Relaxed structures from a DFT study of EtSH adsorbed on bare hexagonal La2O3(0001)

They can include metastable forms and reference structures, such as a clean host or a free molecule. Learned potentials proposed many of the starting structures, and made any amorphous part.

A slab (C2H6La36O54S), relaxed in r2SCAN+rVV10 with the first 45 atoms held:
99
Lattice="11.7859 0 0 -5.893 10.2069 0 0 0 31" pbc="T T F"
O 1.963 1.134 5
O 5.891 1.134 5
O 9.82 1.134 5
O -0.001 4.536 5
O 3.927 4.536 5
O 7.856 4.536 5
O -1.966 7.938 5
O 1.963 7.938 5
O 5.891 7.938 5
La -0.001 2.267 5.603
La 3.928 2.267 5.603
La 7.856 2.267 5.603
La -1.965 5.67 5.603
La 1.963 5.67 5.603
La 5.892 5.67 5.603
La -3.93 9.072 5.603
La -0.001 9.072 5.603
La 3.928 9.072 5.603
O 3.926 0 7.106
O 7.855 0 7.106
O 11.784 0 7.106
O 1.962 3.402 7.106
O 5.891 3.402 7.106
O 9.819 3.402 7.106
O -0.002 6.805 7.106
O 3.926 6.805 7.106
O 7.855 6.805 7.106
La 1.96 1.131 8.585
La 5.888 1.131 8.585
La 9.817 1.131 8.585
La -0.005 4.533 8.585
La 3.924 4.533 8.585
La 7.853 4.533 8.585
La -1.969 7.936 8.585
La 1.96 7.936 8.585
La 5.888 7.936 8.585
O -0.004 2.265 9.241
O 3.924 2.265 9.241
O 7.853 2.265 9.241
O -1.968 5.668 9.241
O 1.96 5.668 9.241
O 5.889 5.668 9.241
O -3.933 9.07 9.241
O -0.004 9.07 9.241
O 3.924 9.07 9.241
O 1.96 1.133 11.027
O 5.886 1.133 11.025
O 9.819 1.129 11.03
O -0.004 4.535 11.032
O 3.921 4.532 11.033
O 7.855 4.536 11.026
O -1.97 7.934 11.026
O 1.962 7.935 11.031
O 5.89 7.937 11.011
La -0.004 2.267 11.688
La 3.922 2.263 11.683
La 7.853 2.268 11.676
La -1.967 5.668 11.689
La 1.958 5.668 11.69
La 5.889 5.676 11.68
La -3.937 9.068 11.681
La -0.007 9.068 11.679
La 3.934 9.064 11.677
O 3.956 6.815 13.146
O 7.846 0.004 13.174
O 1.959 3.387 13.17
O 5.9 3.398 13.174
O 9.795 3.385 13.159
O -0.007 6.827 13.159
O 7.835 6.812 13.153
O -1.966 10.2 13.168
O 5.894 10.186 13.151
La 9.802 1.126 14.637
La 1.963 1.128 14.666
La 5.892 1.131 14.673
La 0.007 4.535 14.706
La 3.936 4.53 14.661
La 7.846 4.523 14.653
La -1.966 7.944 14.657
La 5.891 7.934 14.667
La 1.959 7.953 14.65
O -1.98 5.673 15.244
O 1.989 5.692 15.227
O -0.021 2.233 15.262
O 3.927 2.264 15.269
O 7.855 2.265 15.301
O 5.892 5.664 15.279
O -3.93 9.071 15.276
O -0.005 9.073 15.288
O 3.925 9.072 15.27
H -2.318 4.594 17.441
H -1.088 2.378 17.728
S 0.535 4.033 17.776
C -0.967 3.219 18.413
C -2.188 4.12 18.416
H 0.451 5.153 18.517
H 8.703 3.544 18.661
H -2.083 4.916 19.157
H -0.754 2.817 19.404

A slab (C2H6La36O54S), relaxed in r2SCAN+rVV10 with the first 45 atoms held:
99
Lattice="11.7859 0 0 -5.893 10.2069 0 0 0 31" pbc="T T F"
O 1.963 1.134 5
O 5.891 1.134 5
O 9.82 1.134 5
O -0.001 4.536 5
O 3.927 4.536 5
O 7.856 4.536 5
O -1.966 7.938 5
O 1.963 7.938 5
O 5.891 7.938 5
La -0.001 2.267 5.603
La 3.928 2.267 5.603
La 7.856 2.267 5.603
La -1.965 5.67 5.603
La 1.963 5.67 5.603
La 5.892 5.67 5.603
La -3.93 9.072 5.603
La -0.001 9.072 5.603
La 3.928 9.072 5.603
O 3.926 0 7.106
O 7.855 0 7.106
O 11.784 0 7.106
O 1.962 3.402 7.106
O 5.891 3.402 7.106
O 9.819 3.402 7.106
O -0.002 6.805 7.106
O 3.926 6.805 7.106
O 7.855 6.805 7.106
La 1.96 1.131 8.585
La 5.888 1.131 8.585
La 9.817 1.131 8.585
La -0.005 4.533 8.585
La 3.924 4.533 8.585
La 7.853 4.533 8.585
La -1.969 7.936 8.585
La 1.96 7.936 8.585
La 5.888 7.936 8.585
O -0.004 2.265 9.241
O 3.924 2.265 9.241
O 7.853 2.265 9.241
O -1.968 5.668 9.241
O 1.96 5.668 9.241
O 5.889 5.668 9.241
O -3.933 9.07 9.241
O -0.004 9.07 9.241
O 3.924 9.07 9.241
O 1.961 1.127 11.033
O 5.89 1.134 11.025
O 9.815 1.135 11.024
O -0.004 4.533 11.027
O 3.922 4.533 11.032
O 7.854 4.528 11.008
O -1.972 7.938 11.035
O 1.96 7.934 11.025
O 5.893 7.938 11.033
La -0.002 2.263 11.688
La 3.924 2.263 11.691
La 7.852 2.271 11.679
La -1.976 5.662 11.678
La 1.957 5.666 11.679
La 5.898 5.661 11.677
La -3.933 9.072 11.694
La -0.004 9.074 11.68
La 3.924 9.075 11.677
O 7.85 6.751 13.141
O 3.958 0.002 13.158
O 11.745 0.002 13.159
O 1.95 3.413 13.167
O 5.903 3.414 13.152
O 9.81 3.405 13.155
O -0.003 6.804 13.171
O 3.926 6.813 13.181
O 1.966 10.196 13.17
La 9.809 1.132 14.645
La -1.946 7.925 14.641
La 5.867 7.924 14.643
La 1.966 1.131 14.719
La 5.891 1.127 14.664
La -0.003 4.536 14.655
La 3.923 4.543 14.657
La 7.851 4.538 14.667
La 1.965 7.938 14.676
O 3.94 2.283 15.248
O -3.93 9.035 15.19
O -0.025 2.276 15.275
O 7.852 2.265 15.265
O -1.965 5.669 15.274
O 1.959 5.668 15.286
O 5.885 5.671 15.283
O 0 9.067 15.281
O 3.927 9.073 15.304
H 11.546 0.146 17.076
H -4.613 8.366 17.486
S 1.875 0.94 17.915
H 1.335 2.171 17.928
C 0.303 0.008 18.013
H 5.562 8.172 18.211
C 6.492 8.745 18.251
H 11.492 0.428 18.821
H -4.834 8.583 19.226

A slab (C2H6La36O54S), relaxed in r2SCAN+rVV10 with the first 45 atoms held:
99
Lattice="11.7859 0 0 -5.893 10.2069 0 0 0 31" pbc="T T F"
O 1.963 1.134 5
O 5.891 1.134 5
O 9.82 1.134 5
O -0.001 4.536 5
O 3.927 4.536 5
O 7.856 4.536 5
O -1.966 7.938 5
O 1.963 7.938 5
O 5.891 7.938 5
La -0.001 2.267 5.603
La 3.928 2.267 5.603
La 7.856 2.267 5.603
La -1.965 5.67 5.603
La 1.963 5.67 5.603
La 5.892 5.67 5.603
La -3.93 9.072 5.603
La -0.001 9.072 5.603
La 3.928 9.072 5.603
O 3.926 0 7.106
O 7.855 0 7.106
O 11.784 0 7.106
O 1.962 3.402 7.106
O 5.891 3.402 7.106
O 9.819 3.402 7.106
O -0.002 6.805 7.106
O 3.926 6.805 7.106
O 7.855 6.805 7.106
La 1.96 1.131 8.585
La 5.888 1.131 8.585
La 9.817 1.131 8.585
La -0.005 4.533 8.585
La 3.924 4.533 8.585
La 7.853 4.533 8.585
La -1.969 7.936 8.585
La 1.96 7.936 8.585
La 5.888 7.936 8.585
O -0.004 2.265 9.241
O 3.924 2.265 9.241
O 7.853 2.265 9.241
O -1.968 5.668 9.241
O 1.96 5.668 9.241
O 5.889 5.668 9.241
O -3.933 9.07 9.241
O -0.004 9.07 9.241
O 3.924 9.07 9.241
O 5.912 1.125 10.999
O 9.783 1.159 10.962
O 7.872 4.483 10.968
O 0.005 4.553 11.013
O 1.97 1.108 11.082
O 3.895 4.532 11.052
O 1.947 7.936 11.063
O -1.964 7.951 11.099
O 5.903 7.954 11.133
La -0.024 2.268 11.693
La 3.957 2.253 11.688
La 7.844 2.26 11.676
La 5.93 5.617 11.684
La -1.991 5.653 11.694
La 1.944 5.667 11.666
La -0.004 9.1 11.714
La 3.913 9.132 11.67
La -3.915 9.071 11.753
O 5.889 3.406 13.136
O 7.844 6.409 13.12
O 7.946 0.036 13.165
O 4.105 0.176 13.166
O 11.471 0.279 13.186
O -0.014 6.702 13.246
O 3.934 6.804 13.241
O -1.842 3.404 13.271
O 1.841 3.351 13.29
O -4.021 9.005 14.263
La 5.766 7.844 14.581
La 2.083 1.104 14.664
La 5.879 1.147 14.722
La 9.748 1.079 14.674
La 3.911 4.54 14.69
La -0.017 4.638 14.668
La 7.862 4.567 14.734
La 1.991 7.907 14.673
La -1.931 7.965 14.779
O 0.075 9.055 15.165
O 3.943 2.32 15.273
O 7.841 2.274 15.278
O 1.959 5.669 15.329
O 5.859 5.663 15.344
O 3.924 9.04 15.345
O -1.952 5.717 15.398
O 0.024 2.24 15.744
H -4.013 7.663 16.616
H 0.103 2.227 16.705
H -5.129 8.951 17.103
S -2.846 9.774 17.06
C -4.144 8.509 17.317
C -4.142 7.945 18.728
H 6.863 7.188 18.843
H -3.177 7.489 18.949
H -4.311 8.738 19.456

A slab (C2H6La36O54S), relaxed in r2SCAN+rVV10 with the first 45 atoms held:
99
Lattice="11.7859 0 0 -5.893 10.2069 0 0 0 31" pbc="T T F"
O 1.963 1.134 5
O 5.891 1.134 5
O 9.82 1.134 5
O -0.001 4.536 5
O 3.927 4.536 5
O 7.856 4.536 5
O -1.966 7.938 5
O 1.963 7.938 5
O 5.891 7.938 5
La -0.001 2.267 5.603
La 3.928 2.267 5.603
La 7.856 2.267 5.603
La -1.965 5.67 5.603
La 1.963 5.67 5.603
La 5.892 5.67 5.603
La -3.93 9.072 5.603
La -0.001 9.072 5.603
La 3.928 9.072 5.603
O 3.926 0 7.106
O 7.855 0 7.106
O 11.784 0 7.106
O 1.962 3.402 7.106
O 5.891 3.402 7.106
O 9.819 3.402 7.106
O -0.002 6.805 7.106
O 3.926 6.805 7.106
O 7.855 6.805 7.106
La 1.96 1.131 8.585
La 5.888 1.131 8.585
La 9.817 1.131 8.585
La -0.005 4.533 8.585
La 3.924 4.533 8.585
La 7.853 4.533 8.585
La -1.969 7.936 8.585
La 1.96 7.936 8.585
La 5.888 7.936 8.585
O -0.004 2.265 9.241
O 3.924 2.265 9.241
O 7.853 2.265 9.241
O -1.968 5.668 9.241
O 1.96 5.668 9.241
O 5.889 5.668 9.241
O -3.933 9.07 9.241
O -0.004 9.07 9.241
O 3.924 9.07 9.241
O 1.959 1.134 11.035
O 5.889 1.133 11.027
O 9.82 1.133 11.03
O -0.006 4.531 11.028
O 3.924 4.534 11.024
O 7.855 4.533 11.029
O -1.969 7.934 11.03
O 1.961 7.937 11.03
O 5.887 7.934 11.01
La -0.006 2.269 11.69
La 3.925 2.271 11.678
La 7.855 2.266 11.682
La -1.966 5.665 11.692
La 1.956 5.665 11.688
La 5.889 5.672 11.679
La -3.941 9.064 11.678
La -0.005 9.068 11.678
La 3.933 9.068 11.678
O 5.893 10.172 13.145
O 7.853 0 13.167
O 1.981 3.414 13.167
O 5.883 3.401 13.171
O 9.81 3.394 13.165
O 0.002 6.815 13.158
O 3.939 6.804 13.156
O 7.827 6.811 13.152
O -1.967 10.206 13.171
La 1.972 1.114 14.636
La 1.963 7.955 14.637
La 5.886 1.132 14.67
La 9.808 1.127 14.658
La -0.019 4.521 14.719
La 3.929 4.531 14.657
La 7.842 4.531 14.664
La -1.964 7.944 14.656
La 5.89 7.933 14.668
O 0.002 2.233 15.22
O -1.985 5.68 15.23
O 3.923 2.262 15.283
O 7.849 2.265 15.273
O 1.982 5.7 15.279
O 5.884 5.664 15.28
O -3.929 9.069 15.27
O -0.002 9.071 15.276
O 3.925 9.072 15.266
H 1.936 3.191 16.909
H 1.042 5.67 17.203
H 3.373 5.077 17.789
C 1.82 3.581 17.922
S 0.402 4.729 17.941
H 3.927 3.486 18.347
C 3.112 4.211 18.405
H 1.517 2.745 18.554
H 3.023 4.56 19.434

A slab (C2H6La36O54S), relaxed in r2SCAN+rVV10 with the first 45 atoms held:
99
Lattice="11.7859 0 0 -5.893 10.2069 0 0 0 31" pbc="T T F"
O 1.963 1.134 5
O 5.891 1.134 5
O 9.82 1.134 5
O -0.001 4.536 5
O 3.927 4.536 5
O 7.856 4.536 5
O -1.966 7.938 5
O 1.963 7.938 5
O 5.891 7.938 5
La -0.001 2.267 5.603
La 3.928 2.267 5.603
La 7.856 2.267 5.603
La -1.965 5.67 5.603
La 1.963 5.67 5.603
La 5.892 5.67 5.603
La -3.93 9.072 5.603
La -0.001 9.072 5.603
La 3.928 9.072 5.603
O 3.926 0 7.106
O 7.855 0 7.106
O 11.784 0 7.106
O 1.962 3.402 7.106
O 5.891 3.402 7.106
O 9.819 3.402 7.106
O -0.002 6.805 7.106
O 3.926 6.805 7.106
O 7.855 6.805 7.106
La 1.96 1.131 8.585
La 5.888 1.131 8.585
La 9.817 1.131 8.585
La -0.005 4.533 8.585
La 3.924 4.533 8.585
La 7.853 4.533 8.585
La -1.969 7.936 8.585
La 1.96 7.936 8.585
La 5.888 7.936 8.585
O -0.004 2.265 9.241
O 3.924 2.265 9.241
O 7.853 2.265 9.241
O -1.968 5.668 9.241
O 1.96 5.668 9.241
O 5.889 5.668 9.241
O -3.933 9.07 9.241
O -0.004 9.07 9.241
O 3.924 9.07 9.241
O 1.918 1.141 10.978
O 9.852 1.137 10.983
O 0.001 4.483 10.976
O 3.942 4.555 11.031
O 5.896 1.114 11.082
O 7.822 4.542 11.059
O 1.968 7.943 11.095
O 5.878 7.934 11.06
O -1.958 7.951 11.108
La -0.01 2.263 11.678
La 3.893 2.262 11.69
La 7.893 2.253 11.682
La -1.938 5.639 11.711
La 1.931 5.644 11.69
La 5.884 5.68 11.671
La -3.938 9.104 11.693
La 0.011 9.067 11.726
La 3.923 9.111 11.706
O 8.104 0.223 13.149
O 0.015 6.393 13.148
O 0.042 0.001 13.196
O 3.623 0.291 13.223
O 9.784 3.413 13.168
O -3.928 6.811 13.246
O 5.758 3.296 13.312
O 2.073 3.385 13.255
O 3.889 6.737 13.271
O -0.008 9.035 14.134
La 5.97 1.13 14.63
La 1.878 1.074 14.686
La 9.788 1.133 14.726
La 7.851 4.539 14.703
La 3.914 4.617 14.658
La -2.03 7.905 14.743
La 1.989 7.888 14.744
La 5.89 7.917 14.694
La -0.009 4.559 14.752
O -0.028 2.267 15.283
O 7.83 2.284 15.339
O 5.885 5.663 15.312
O 3.928 9.043 15.286
O -2.011 5.664 15.361
O 1.988 5.669 15.397
O -3.971 9.042 15.357
O 3.93 2.274 15.743
H 3.99 2.179 16.7
S -0.062 9.115 16.791
H -2.367 8.933 18.649
C -0.21 9.082 18.614
H -1.537 7.378 18.694
H 0.658 8.553 19.013
H -0.162 10.108 18.983
C -1.499 8.409 19.054
H -1.583 8.394 20.144

A slab (C2H6La36O54S), relaxed in r2SCAN+rVV10 with the first 45 atoms held:
99
Lattice="11.7859 0 0 -5.893 10.2069 0 0 0 31" pbc="T T F"
O 1.963 1.134 5
O 5.891 1.134 5
O 9.82 1.134 5
O -0.001 4.536 5
O 3.927 4.536 5
O 7.856 4.536 5
O -1.966 7.938 5
O 1.963 7.938 5
O 5.891 7.938 5
La -0.001 2.267 5.603
La 3.928 2.267 5.603
La 7.856 2.267 5.603
La -1.965 5.67 5.603
La 1.963 5.67 5.603
La 5.892 5.67 5.603
La -3.93 9.072 5.603
La -0.001 9.072 5.603
La 3.928 9.072 5.603
O 3.926 0 7.106
O 7.855 0 7.106
O 11.784 0 7.106
O 1.962 3.402 7.106
O 5.891 3.402 7.106
O 9.819 3.402 7.106
O -0.002 6.805 7.106
O 3.926 6.805 7.106
O 7.855 6.805 7.106
La 1.96 1.131 8.585
La 5.888 1.131 8.585
La 9.817 1.131 8.585
La -0.005 4.533 8.585
La 3.924 4.533 8.585
La 7.853 4.533 8.585
La -1.969 7.936 8.585
La 1.96 7.936 8.585
La 5.888 7.936 8.585
O -0.004 2.265 9.241
O 3.924 2.265 9.241
O 7.853 2.265 9.241
O -1.968 5.668 9.241
O 1.96 5.668 9.241
O 5.889 5.668 9.241
O -3.933 9.07 9.241
O -0.004 9.07 9.241
O 3.924 9.07 9.241
O 1.957 1.132 11.032
O 5.888 1.132 11.027
O 9.821 1.132 11.031
O -0.004 4.531 11.033
O 3.926 4.533 11.023
O 7.85 4.534 11.011
O -1.97 7.936 11.03
O 1.961 7.937 11.024
O 5.889 7.936 11.027
La -0.003 2.264 11.691
La 3.922 2.266 11.687
La 7.854 2.272 11.678
La -1.977 5.662 11.678
La 1.964 5.667 11.679
La 5.892 5.666 11.68
La -3.935 9.071 11.688
La -0.003 9.071 11.677
La 3.926 9.069 11.682
O 9.787 3.417 13.145
O 1.979 3.422 13.162
O 5.896 3.404 13.154
O 0.004 6.807 13.176
O 3.918 6.801 13.167
O 7.851 6.782 13.15
O -1.949 10.197 13.164
O 1.958 10.201 13.17
O 5.88 10.187 13.164
La 5.896 1.128 14.643
La -0.003 4.552 14.65
La -1.956 7.935 14.645
La 1.952 1.128 14.708
La 9.807 1.126 14.658
La 3.922 4.534 14.658
La 7.854 4.535 14.665
La 1.959 7.935 14.675
La 5.883 7.931 14.66
O -0.029 2.288 15.217
O 3.945 2.269 15.272
O 7.852 2.264 15.271
O -1.967 5.673 15.273
O 1.961 5.668 15.293
O 5.886 5.666 15.271
O -3.925 9.04 15.253
O -0.003 9.074 15.294
O 3.923 9.069 15.278
H 4.122 0.581 17.327
S 1.823 0.956 17.859
H -2.62 9.335 17.855
C 3.455 0.178 18.091
H 2.213 2.221 18.099
C 4.026 0.354 19.484
H -0.911 10.039 19.565
H 4.199 1.409 19.705
H -2.544 10.164 20.241
